Relaxed surfaces of Zr3ON (R-3)

Miller indices refer to the conventional cell with roughly a = 5.7 Å, c = 15.8 Å. A slab's termination, or an adsorbate's site, needn't be the most stable one. Unless it was free, the lattice is the bulk crystal's, which may come from another functional.

A (0001) slab (4 N, 4 O and 12 Zr atoms), relaxed in RPBE:
20
Lattice="5.6843 0 0 -2.8421 4.9227 0 0 0 25.3952" pbc="T T F"
O 0 0 7.803
Zr 3.821 0.004 8.779
Zr 0.935 1.612 8.779
Zr 3.77 3.307 8.779
N 0 3.282 10.025
N 2.842 1.641 10.116
Zr -0.954 1.687 11.319
Zr 1.858 3.253 11.319
Zr -0.904 4.905 11.319
O 0 0 12.594
O 0 3.282 12.801
Zr 3.826 0.028 14.076
Zr 0.954 1.595 14.076
Zr 3.747 3.299 14.076
N 2.842 1.641 15.279
N 0 0 15.37
Zr -0.935 1.67 16.616
Zr 1.863 3.278 16.616
Zr -0.928 4.897 16.616
O 0 3.282 17.592

A (0001) slab with N added as an adsorbate (5 N, 4 O and 12 Zr atoms), relaxed in RPBE with the first 14 atoms held:
21
Lattice="5.6843 0 0 -2.8421 4.9227 0 0 0 25.3952" pbc="T T F"
O 0 0 6.553
Zr 3.821 0.004 7.529
Zr 0.935 1.612 7.529
Zr 3.77 3.307 7.529
N 0 3.282 8.775
N 2.842 1.641 8.866
Zr -0.954 1.687 10.069
Zr 1.858 3.253 10.069
Zr -0.904 4.905 10.069
O 0 0 11.344
O 0 3.282 11.551
Zr 3.826 0.028 12.826
Zr 0.954 1.595 12.826
Zr 3.747 3.299 12.826
N 2.862 1.649 14.16
N 2.826 4.904 14.198
Zr 1.862 0.017 15.467
Zr 4.606 1.6 15.543
Zr 2.025 3.355 15.529
N -1.859 3.291 16.465
O 0.919 4.895 16.488

A (0001) slab with Zr12O6 beyond the crystal's formula (2 N, 8 O and 18 Zr atoms), relaxed in r2SCAN:
28
Lattice="5.6417 0 0 -2.8209 4.8859 0 0 0 30.8656" pbc="T T F"
O 0 0 7.972
O 0 3.257 7.974
Zr 0.853 1.629 8.927
Zr -1.837 3.333 8.927
Zr 0.984 4.81 8.927
Zr -0.951 1.654 11.47
Zr 1.864 3.235 11.47
Zr -0.913 4.883 11.47
O 0 3.257 12.747
O 2.821 1.629 12.837
Zr 0.91 1.644 14.155
Zr -1.852 3.275 14.155
Zr 0.942 4.852 14.155
N 0 0 15.374
N 0 3.257 15.492
Zr -0.91 1.613 16.711
Zr 1.879 3.291 16.711
Zr -0.969 4.868 16.711
O 2.821 1.629 18.029
O 0 0 18.119
Zr 3.777 0.022 19.395
Zr 0.951 1.604 19.395
Zr 3.734 3.26 19.395
Zr -0.853 1.628 21.938
Zr 1.837 3.333 21.938
Zr -0.984 4.81 21.938
O 0 0 22.891
O 0 3.257 22.894

A (0001) slab with Zr18O10 beyond the crystal's formula (6 N, 16 O and 36 Zr atoms), relaxed in r2SCAN:
58
Lattice="5.6417 0 0 0 9.7717 0 0 0 30.8656" pbc="T T F"
O 5.635 0.007 7.976
O 5.626 3.237 7.978
O 2.818 4.876 7.959
O 2.824 8.161 7.969
Zr 0.924 1.63 8.933
Zr 3.78 3.285 8.915
Zr 0.973 4.798 8.904
Zr 3.663 6.512 8.888
Zr 0.974 8.221 8.902
Zr 3.785 9.746 8.917
N 2.832 1.628 10.145
Zr 1.871 6.529 11.444
Zr 1.958 0.02 11.473
Zr 4.645 1.688 11.481
Zr 1.872 3.188 11.468
Zr 4.729 4.891 11.455
Zr 4.677 8.105 11.464
O 2.805 8.134 12.744
O 0.011 3.265 12.751
O 0.011 6.513 12.827
O 2.817 1.626 12.909
Zr 3.78 3.285 14.15
Zr 0.903 1.637 14.157
Zr 0.936 4.852 14.155
Zr 3.735 6.535 14.151
Zr 0.974 8.155 14.156
Zr 3.772 9.733 14.155
N 2.819 4.893 15.378
N 0.002 9.769 15.376
N 5.639 3.26 15.489
N 2.823 8.136 15.488
Zr 4.738 1.62 16.709
Zr 1.87 3.296 16.71
Zr 4.668 4.874 16.709
Zr 1.907 6.494 16.715
Zr 4.705 8.177 16.711
Zr 1.862 9.744 16.716
O 2.825 1.631 17.957
O 5.631 6.516 18.038
O 2.837 4.895 18.122
O 5.631 9.764 18.115
Zr 3.77 0.069 19.397
Zr 0.997 1.569 19.385
Zr 3.684 3.238 19.393
Zr 0.965 4.923 19.402
Zr 3.77 6.5 19.422
Zr 0.913 8.138 19.411
N 2.81 1.629 20.721
Zr 4.718 1.627 21.932
Zr 1.856 3.283 21.948
Zr 4.668 4.808 21.963
Zr 1.978 6.517 21.978
Zr 4.668 8.231 21.962
Zr 1.862 9.744 21.95
O 0.016 0.021 22.888
O 0.007 3.25 22.89
O 2.818 4.868 22.897
O 2.824 8.153 22.907

A (0001) slab with Zr24O10 beyond the crystal's formula (4 N, 14 O and 36 Zr atoms), relaxed in r2SCAN:
54
Lattice="5.6417 0 0 0 9.7717 0 0 0 30.8656" pbc="T T F"
O 0.014 3.268 7.957
O 2.886 4.926 7.984
O 5.582 9.74 7.993
Zr 0.857 1.598 8.876
Zr 3.827 3.333 8.923
Zr 1.031 4.818 8.881
Zr 3.73 6.512 9.036
Zr 0.9 8.192 9.001
Zr 3.777 9.745 9.017
Zr 1.862 3.228 11.449
Zr 4.693 1.649 11.464
Zr 4.733 4.888 11.457
Zr 1.865 6.541 11.473
Zr 4.691 8.135 11.503
Zr 1.9 9.769 11.481
O 0.001 3.26 12.733
O 2.822 1.628 12.825
O 5.64 6.516 12.837
O 2.816 8.143 12.758
Zr 3.795 3.278 14.143
Zr 0.949 4.844 14.144
Zr 0.907 1.638 14.15
Zr 3.729 6.536 14.162
Zr 0.965 8.159 14.169
Zr 3.755 9.746 14.168
N 5.639 0.002 15.376
N 2.823 4.883 15.358
N 0.003 3.255 15.489
N 2.819 8.146 15.507
Zr 4.735 1.619 16.715
Zr 1.887 3.283 16.698
Zr 4.676 4.87 16.696
Zr 1.912 6.493 16.704
Zr 4.693 8.185 16.722
Zr 1.847 9.751 16.722
O 2.819 1.629 18.041
O 0.001 6.513 18.029
O 2.825 4.886 18.108
O 5.641 9.769 18.133
Zr 3.78 0.029 19.416
Zr 0.949 1.609 19.402
Zr 3.742 3.259 19.385
Zr 0.951 4.894 19.363
Zr 3.777 6.488 19.393
Zr 0.909 8.141 19.409
Zr 1.865 3.284 21.849
Zr 1.912 6.517 21.83
Zr 4.741 4.837 21.864
Zr 1.814 9.696 21.942
Zr 4.784 1.659 21.99
Zr 4.611 8.211 21.984
O 0.06 3.289 22.872
O 2.756 8.103 22.882
O 5.628 9.761 22.909

A (0001) slab with Zr6O4 beyond the crystal's formula (2 N, 6 O and 12 Zr atoms), relaxed in r2SCAN:
20
Lattice="5.6417 0 0 -2.8209 4.8859 0 0 0 25.6326" pbc="T T F"
O 0 0 7.978
O 0 3.257 7.989
Zr 0.908 1.627 8.909
Zr -1.865 3.286 8.909
Zr 0.958 4.858 8.909
N 2.821 1.629 10.123
Zr 1.953 0.023 11.461
Zr 4.645 1.68 11.461
Zr 1.864 3.183 11.461
O 0 3.257 12.756
O 2.821 1.629 12.876
Zr 0.957 1.703 14.171
Zr -1.825 3.206 14.171
Zr 0.868 4.863 14.171
N 0 3.257 15.51
Zr 1.863 0.027 16.724
Zr 4.686 1.6 16.724
Zr 1.913 3.259 16.724
O 2.821 1.629 17.644
O 0 0 17.654

A (0001) slab with Zr6O6 beyond the crystal's formula (6 N, 12 O and 24 Zr atoms), relaxed in r2SCAN:
42
Lattice="5.6417 0 0 0 9.7717 0 0 0 25.6326" pbc="T T F"
O 2.838 4.897 7.785
O 0.004 0.005 7.986
O 5.621 3.248 7.954
O 2.834 8.162 7.981
Zr 0.931 1.651 8.881
Zr 3.752 3.331 8.891
Zr 1.004 4.843 8.864
Zr 3.682 6.479 8.88
Zr 0.955 8.152 8.909
Zr 3.788 9.745 8.895
N 2.844 1.67 10.139
N 5.633 6.465 10.144
N 2.808 4.883 10.341
Zr 1.964 0.024 11.44
Zr 4.651 1.686 11.479
Zr 1.922 3.232 11.464
Zr 4.684 4.927 11.467
Zr 1.834 6.493 11.45
Zr 4.685 8.05 11.463
O 0.047 3.28 12.735
O 2.776 8.136 12.73
O 2.773 1.606 12.897
O 0.045 6.522 12.902
Zr 0.899 1.654 14.169
Zr 3.812 3.2 14.154
Zr 0.857 4.862 14.193
Zr 3.777 6.607 14.169
Zr 0.987 8.165 14.182
Zr 3.779 9.73 14.165
N 0.013 0.003 15.291
N 5.618 3.216 15.494
N 2.83 8.192 15.489
Zr 4.711 1.555 16.741
Zr 4.674 4.913 16.737
Zr 1.865 6.506 16.724
Zr 1.817 0.043 16.769
Zr 1.89 3.235 16.751
Zr 4.78 8.179 16.752
O 2.816 4.881 17.646
O 2.842 1.638 17.678
O 5.628 6.496 17.652
O 5.625 9.76 17.848

A (0001) slab with O2 beyond the crystal's formula (4 N, 6 O and 12 Zr atoms), relaxed in r2SCAN:
22
Lattice="5.6417 0 0 -2.8209 4.8859 0 0 0 25.6326" pbc="T T F"
O 0 0 7.788
O 0 3.257 7.965
Zr 0.886 1.595 8.868
Zr -1.883 3.321 8.868
Zr 0.997 4.856 8.868
N 2.821 1.629 10.16
N 0 0 10.336
Zr 1.882 0.046 11.457
Zr 4.66 1.607 11.457
Zr 1.92 3.233 11.457
O 0 3.257 12.718
O 2.821 1.629 12.915
Zr 0.901 1.653 14.175
Zr -1.84 3.279 14.175
Zr 0.938 4.84 14.175
N 0 0 15.297
N 0 3.257 15.472
Zr 1.824 0.03 16.764
Zr 4.704 1.565 16.764
Zr 1.935 3.291 16.764
O 2.821 1.629 17.667
O 0 0 17.844
